Relaxed structures: amorphous Si80P14Al6 oxide

A learned potential made each cell by melting and quenching, and DFT then relaxed it at 0 K.

A cell of the glass, with its volume free (Al2O65P4Si26), relaxed in r2SCAN+rVV10:
97
Lattice="11.3127 0 0 0 11.3127 0 0 0 11.3127" pbc="T T T"
Si 3.211 4.668 0.021
Si 2.1 1.761 0.233
O 9.727 2.018 0.33
O 9.11 8.788 0.253
O 7.246 1.761 0.576
Si 10.97 3.053 0.638
O 9.374 6.112 0.802
Si 1.139 8.389 0.936
O 3.057 0.712 0.956
Si 8.495 10.1 0.964
O 1.601 9.918 1.087
O 6.927 9.92 1.149
O 0.871 2.203 1.218
O 7.838 4.046 1.244
Si 9.584 7.644 1.281
O 4.317 9.74 1.325
O 5.418 3.299 1.401
O 3.381 5.204 1.536
O 2.252 7.462 1.59
Si 2.965 10.576 1.647
P 6.793 2.939 1.663
O 11.092 7.982 1.715
O 10.436 3.978 1.834
Si 9.11 4.872 1.827
Si 5.672 10.112 2.139
O 9.301 10.551 2.291
Si 2.937 6.383 2.534
O 8.599 7.835 2.554
O 5.6 0.228 2.768
O 7.227 2.384 3.009
O 4.196 7.233 3.17
O 8.822 5.373 3.336
O 5.903 8.983 3.331
O 2.822 10.598 3.252
O 0.28 11.213 3.345
O 6.503 6.558 3.441
Si 8.109 6.781 3.671
Si 10.15 10.6 3.703
O 2.065 5.923 3.816
P 5.471 7.631 3.9
Al 6.132 1.319 4.002
Si 1.69 0.051 4.125
O 2.211 1.578 4.308
O 4.844 2.343 4.525
O 10.254 9.142 4.459
O 9.45 0.293 4.75
O 8.345 7.409 5.1
O 6.91 0.365 5.225
Si 3.514 1.927 5.268
O 4.112 5.549 5.416
Si 2.607 6.111 5.36
O 5.466 7.735 5.387
O 1.556 10.628 5.563
Si 9.409 8.486 5.704
O 2.432 7.677 5.791
Si 8.302 11.298 5.876
O 3.804 0.557 6.109
O 2.959 2.945 6.374
O 8.573 9.732 6.351
O 1.872 5.273 6.555
Al 5.173 6.336 6.564
O 6.697 5.461 6.741
O 10.266 7.5 6.686
Si 2.607 11.02 6.757
O 8.567 0.919 7.174
Si 2.879 8.148 7.311
Si 2.712 4.136 7.37
O 3.281 9.716 7.385
O 8.616 3.528 7.722
O 4.136 7.229 7.71
O 1.73 0.622 7.768
Si 7.649 4.888 7.895
O 4.221 4.568 8.004
Si 9.096 2.028 8.175
Si 10.121 6.793 8.171
O 1.505 8.149 8.214
O 8.693 6.053 8.339
O 10.641 1.61 8.56
O 1.725 3.783 8.615
O 11.248 5.721 8.692
Si 0.621 0.628 8.922
O 6.55 4.579 9.103
O 10.29 8.096 9.11
P 5.088 4.021 9.244
O 0.207 10.383 9.192
Si 0.447 8.773 9.268
O 5.016 2.575 9.375
O 8.262 1.876 9.623
Si 0.858 4.752 9.595
O 1.332 1.177 10.255
O 4.556 4.908 10.433
O 11.206 3.85 10.569
O 1.948 5.444 10.606
O 0.962 8.206 10.683
P 8.472 1.421 11.047
O 8.669 11.226 11.072
O 2.895 3.106 11.25

A cell of the glass, with its volume free (AlO66P5Si26), relaxed in r2SCAN+rVV10:
98
Lattice="11.4556 0 0 0 11.4556 0 0 0 11.4556" pbc="T T T"
O 5.531 2.38 0.122
O 1.421 8.74 0.109
P 0.18 4.336 0.272
O 6.002 4.911 0.386
Si 5.04 6.204 0.36
Si 4.95 0.908 0.456
O 10.078 10.109 0.857
O 6.219 0.096 1.049
O 0.243 2.919 0.99
O 0.154 5.475 1.176
O 3.79 0.834 1.579
Si 1.444 8.944 1.688
O 8.607 0.414 1.947
O 4.778 6.634 1.892
O 1.829 10.5 1.921
O 10.971 0.646 2.038
P 9.889 11.036 1.997
O 2.468 7.889 2.319
Si 7.042 0.228 2.389
Si 0.238 2.09 2.377
Si 2.635 0.285 2.581
O 0.065 8.581 2.586
O 4.741 9.167 2.6
O 1.695 1.6 2.807
Si 3.98 7.718 2.762
O 7.068 10.325 3.227
O 6.503 1.412 3.342
O 9.875 10.233 3.35
O 10.897 2.879 3.529
Si 5.862 9.426 3.753
P 11.016 9.195 3.929
O 3.116 11.244 4.027
O 6.516 8.001 4.134
O 4.04 7.303 4.344
O 8.7 1.883 4.505
O 10.161 8.059 4.661
O 0.535 9.905 4.731
Si 7.121 1.753 4.812
O 5.893 5.524 4.811
Si 10.048 2.652 4.894
Si 5.509 7.064 5.005
O 5.12 10.043 5.05
O 6.515 3.097 5.394
Si 3.734 10.783 5.438
O 9.713 3.977 5.72
O 10.885 1.647 5.842
O 6.821 0.579 5.852
Si 6.266 4.541 6.025
O 8.241 7.829 6.238
O 4.035 0.699 6.269
P 9.793 7.828 6.266
O 5.681 7.546 6.55
O 2.882 9.848 6.479
O 10.058 6.315 6.591
O 1.657 1.593 6.666
O 7.603 5.119 6.724
Si 9.2 4.927 6.923
O 4.999 4.501 7.012
O 10.456 8.804 7.104
P 0.217 1.868 7.177
Si 6.989 8.231 7.235
O 7.05 9.827 7.198
Si 7.12 11.425 7.312
Si 3.058 1.26 7.429
O 8.561 0.577 7.697
O 0.087 3.181 7.805
O 11.188 0.66 8.051
Si 2.815 9.973 8.118
O 3.709 2.501 8.166
O 6 0.333 8.444
Si 4.325 3.969 8.371
O 2.637 0.104 8.469
O 9.282 4.42 8.452
O 7.12 7.696 8.741
O 4.312 9.671 8.696
Si 9.72 0.575 8.839
O 3.115 4.925 8.826
O 1.731 9.111 8.903
O 5.499 3.909 9.462
Si 5.285 10.721 9.465
O 9.611 1.98 9.636
Si 9.279 3.537 9.814
O 1.498 6.725 9.841
O 9.556 10.787 9.778
O 10.87 8.338 10.043
Si 0.982 8.24 10.064
Si 2.411 5.469 10.171
O 6.394 9.812 10.167
Si 6.907 8.275 10.27
O 4.492 0.143 10.574
O 7.831 3.556 10.562
Al 9.664 9.341 10.711
O 10.391 4.205 10.806
O 1.442 4.275 10.787
Si 6.245 3.654 10.864
O 5.753 7.383 10.978
O 8.286 8.352 11.044
O 3.588 5.831 11.208

A cell of the glass, with its volume free (Al3O69P5Si26), relaxed in r2SCAN+rVV10:
103
Lattice="11.4689 0 0 0 11.4689 0 0 0 11.4689" pbc="T T T"
O 10.999 4.026 0.129
O 10.246 6.582 0.225
O 11.079 1.417 0.414
O 1.441 11.12 0.526
P 6.688 0.009 0.59
O 6.733 4.125 0.588
O 8.86 2.703 0.8
O 3.631 6.406 0.784
O 5.186 11.175 0.757
Si 10.441 2.743 0.992
O 8.451 8.229 0.969
O 3.201 1.657 1.328
Si 3.186 3.257 1.356
P 9.283 7.066 1.351
Si 2.241 0.415 1.691
O 8.516 5.803 1.802
O 1.738 3.722 1.87
Si 7.125 4.897 1.949
O 5.983 6.038 2.124
O 7.12 11.348 2.052
Si 4.4 5.798 2.16
O 4.173 4.198 2.254
O 10.168 7.571 2.517
O 10.818 2.967 2.561
O 11.442 5.402 2.646
O 3.29 10.94 2.555
Al 5.295 11.424 2.621
O 1.184 1.015 2.787
Si 0.573 3.939 2.97
O 5.51 1.624 3.117
O 7.284 3.773 3.07
O 1.33 7.54 3.135
O 10.416 11.29 3.249
O 3.792 6.658 3.336
Si 11.373 6.841 3.322
P 0.292 0.072 3.722
Si 6.686 2.452 3.847
O 1.235 10.3 3.853
Si 2.97 10.346 4.132
O 4.808 10.375 4.132
Si 2.593 7.35 4.155
O 7.943 1.495 4.325
O 1.134 3.972 4.489
O 2.998 8.8 4.658
O 11.015 6.711 4.889
O 0.412 0.851 5.091
O 7.047 10.575 5.081
O 6.038 3.094 5.183
O 2.906 0.013 5.309
O 2.182 6.328 5.326
O 8.549 6.712 5.435
Si 7.89 0.418 5.548
Si 5.646 9.932 5.512
Si 1.773 4.818 5.739
P 9.85 7.213 5.835
O 10.136 8.749 5.848
O 5.428 8.358 5.961
Si 1.64 0.566 6.146
O 3.138 4.115 6.238
O 9.21 11.209 6.186
O 7.117 1.223 6.742
Si 6.232 2.577 6.692
O 2.066 1.894 6.917
Si 9.333 9.754 6.927
O 0.717 4.88 6.979
O 5.104 10.439 6.995
O 1.113 10.989 7.222
O 4.747 2.227 7.251
Si 3.286 2.871 7.268
O 10.345 6.724 7.257
O 8.055 8.921 7.342
O 6.935 3.765 7.499
Si 4.989 8.849 7.521
O 3.418 8.587 7.924
Si 0.153 6.024 7.975
O 10.34 10.037 8.165
O 1.355 7.049 8.288
Si 0.31 10.601 8.555
Al 7.573 7.805 8.679
O 5.859 8.25 8.693
O 3.04 3.371 8.788
O 7.497 6.007 8.825
Si 6.994 4.515 8.922
Si 2.201 8.278 8.887
O 1.21 9.455 9.246
O 11.132 5.459 9.415
O 5.459 4.345 9.535
O 0.233 0.282 9.682
O 7.862 3.471 9.883
Si 3.929 4.155 9.852
O 3.272 5.679 9.871
O 8.684 8.331 9.857
O 2.683 7.905 10.478
Si 11.244 5.476 11.011
P 2.723 6.493 11.033
Al 8.832 9.449 11.099
O 7.494 10.618 11.118
O 3.545 3.642 11.312
Si 11.44 11.436 11.269
O 6.756 1.482 11.445
Si 7.555 2.904 11.357
O 1.313 6.013 11.423
O 10.342 10.292 11.429

A cell of the glass, with its volume free (AlO66P5Si26), relaxed in r2SCAN+rVV10:
98
Lattice="11.2645 0 0 0 11.2645 0 0 0 11.2645" pbc="T T T"
O 6.428 10.366 0.01
O 4.193 3.666 0.283
O 11.055 7.825 0.437
O 2.36 1.902 0.662
Si 9.913 6.83 0.985
O 10.316 2.365 1.277
Si 2.994 3.227 1.352
O 1.852 4.357 1.4
O 6.23 8.148 1.423
Si 6.171 9.762 1.495
O 10.659 5.51 1.647
O 2.095 10.857 1.905
O 8.805 7.444 1.997
O 6.802 5.676 2.109
O 4.811 10.4 2.131
Si 0.829 5.228 2.329
Si 7.228 7.233 2.325
O 8.372 3.67 2.372
O 7.348 10.133 2.515
Si 9.324 2.408 2.574
O 1.526 6.641 2.615
O 3.666 2.865 2.741
Si 3.342 10.103 2.706
O 8.411 1.109 2.767
O 3.237 8.523 2.805
Si 7.204 4.472 3.11
O 4.139 6.017 3.172
Si 1.547 0.217 3.346
Si 2.875 7.076 3.345
O 6.021 3.452 3.504
O 1.399 1.804 3.566
Si 7.893 11.125 3.639
O 0.727 4.383 3.703
O 0.074 10.894 3.677
O 10.179 2.525 3.935
O 7.005 7.591 3.904
Si 4.563 3.057 4.065
O 2.844 10.814 4.128
Si 0.437 2.913 4.272
O 10.75 8.481 4.3
O 9.087 10.407 4.449
O 7.697 5.134 4.514
P 10.549 9.891 4.594
O 6.777 0.231 4.743
Si 4.134 5.781 4.84
O 4.624 1.685 4.901
O 3.919 4.186 5.045
O 2.887 6.851 4.989
Si 7.033 6.497 5.109
O 5.493 6.227 5.568
Si 5.57 0.675 5.716
O 0.668 2.908 5.857
O 10.956 10.348 6.034
O 4.731 10.704 6.323
O 7.888 6.974 6.36
O 6.128 1.502 7.018
O 6.3 8.855 7.115
O 0.893 8.457 7.153
O 9.163 9.017 7.174
Si 0.204 2.847 7.372
Si 7.768 8.201 7.405
Si 10.754 9.343 7.361
O 3.425 8.774 7.483
Si 4.868 9.554 7.46
O 9.922 3.175 7.614
O 2.407 6.47 7.691
P 2.166 7.891 7.924
O 8.277 0.561 8.022
O 0.582 1.423 7.995
P 7.137 1.457 8.205
O 1.037 4.039 8.176
O 7.46 2.972 8.377
O 8.805 5.293 8.62
Si 8.865 3.711 8.72
O 11.026 10.252 8.679
O 7.744 7.64 8.928
O 10.33 7.536 8.998
O 5.064 10.14 8.95
Si 0.351 0.371 9.205
O 5.112 4.216 9.218
Si 8.989 6.71 9.404
O 1.85 8.244 9.414
O 6.288 1.129 9.495
O 3.393 2.326 9.567
P 1.187 4.462 9.639
O 1.812 0.196 9.896
O 2.692 4.64 9.915
P 4.005 3.715 9.988
O 0.551 5.726 10.061
Al 0.412 7.522 10.115
Si 5.537 11.088 10.145
O 9.277 3.26 10.231
O 10.642 0.999 10.337
O 0.598 3.293 10.474
Si 2.894 1.123 10.616
O 4.229 0.317 10.945
Si 10.478 2.476 10.947
O 9.004 6.34 10.975

A cell of the glass, with its volume free (Al3O69P5Si26), relaxed in r2SCAN+rVV10:
103
Lattice="11.4247 0 0 0 11.4247 0 0 0 11.4247" pbc="T T T"
Al 7.648 4.755 0.054
O 3.449 1.948 0.188
O 9.125 5.41 0.54
O 9.489 2.34 0.672
O 2.043 6.413 0.83
P 3.405 5.682 0.895
O 6.725 4.32 1.425
O 3.311 4.259 1.465
O 8.564 7.838 1.47
Si 3.704 2.587 1.597
O 4.453 6.487 1.584
O 10.988 6.735 1.628
Si 9.41 6.458 1.716
O 5.241 2.357 2.028
Si 1.049 7.166 1.958
O 1.164 8.779 2.084
Si 9.475 2.248 2.283
O 6.135 8.63 2.263
Si 7.703 8.786 2.51
O 8.321 10.286 2.459
O 10.065 0.798 2.643
Si 6.519 3.199 2.555
O 7.916 2.354 2.713
O 2.796 2.004 2.796
O 10.493 3.357 2.886
Al 5.183 7.356 3.008
O 8.964 5.902 3.206
O 1.584 6.525 3.322
O 1.555 11.118 3.277
Si 0.874 9.656 3.434
Si 9.467 10.923 3.403
O 10.701 9.912 3.673
O 6.357 6.301 3.767
Si 2.006 1.11 3.883
O 8.103 8.237 4.016
O 6.135 3.532 4.108
O 3.86 7.597 4.061
Si 7.857 6.63 4.172
O 0.792 2.008 4.422
Si 11.083 3.148 4.397
Si 2.368 7.375 4.516
O 1.458 8.749 4.644
O 4.449 10.268 4.689
O 8.775 0.087 4.759
O 0.205 4.513 5.044
O 5.261 1.183 5.059
O 2.873 0.799 5.25
O 9.821 2.566 5.219
Si 5.964 2.601 5.413
P 4.248 0.057 5.45
Si 8.846 1.38 5.714
O 2.194 6.259 5.694
O 8.165 6.264 5.744
O 7.422 2.129 5.96
Si 1.022 5.313 6.194
O 5.013 3.383 6.481
O 2.896 8.511 6.828
O 11.385 6.254 7.026
O 4.383 11.322 7.014
O 9.518 0.82 7.102
Si 8.207 6.871 7.195
O 1.633 4.261 7.273
O 8.632 8.444 7.356
O 9.099 3.199 8.001
Si 5.037 3.984 7.99
O 6.738 6.861 7.976
O 0.167 2.262 8.051
Si 10.057 1.874 8.194
O 6.655 4.275 8.163
O 4.307 5.438 8.213
O 9.099 6.016 8.238
P 2.486 8.65 8.208
O 0.932 8.986 8.401
Si 10.699 5.999 8.46
O 7.006 1.657 8.553
Si 7.636 3.142 8.649
Si 0.928 3.606 8.587
Si 3.948 11.197 8.587
O 7.762 10.602 8.746
Si 8.55 9.231 8.767
O 2.902 0.856 9.018
O 3.291 9.726 8.971
O 11.194 4.638 9.119
O 2.643 7.346 9.111
O 4.601 3.01 9.153
O 10.066 9.463 9.31
Si 6.843 0.314 9.444
Si 3.931 6.409 9.425
P 6.648 7.104 9.5
O 11.029 7.204 9.514
O 5.329 11.236 9.466
O 9.735 1.359 9.704
O 5.17 7.504 9.704
P 11.401 8.703 9.666
O 1.914 3.377 9.78
O 7.631 8.257 9.808
Al 3.225 2.28 9.948
O 7.925 3.291 10.328
O 6.903 5.909 10.362
Si 8.7 1.831 10.838
O 3.764 5.55 10.798
O 7.503 0.73 10.9
O 0.563 9.078 10.93
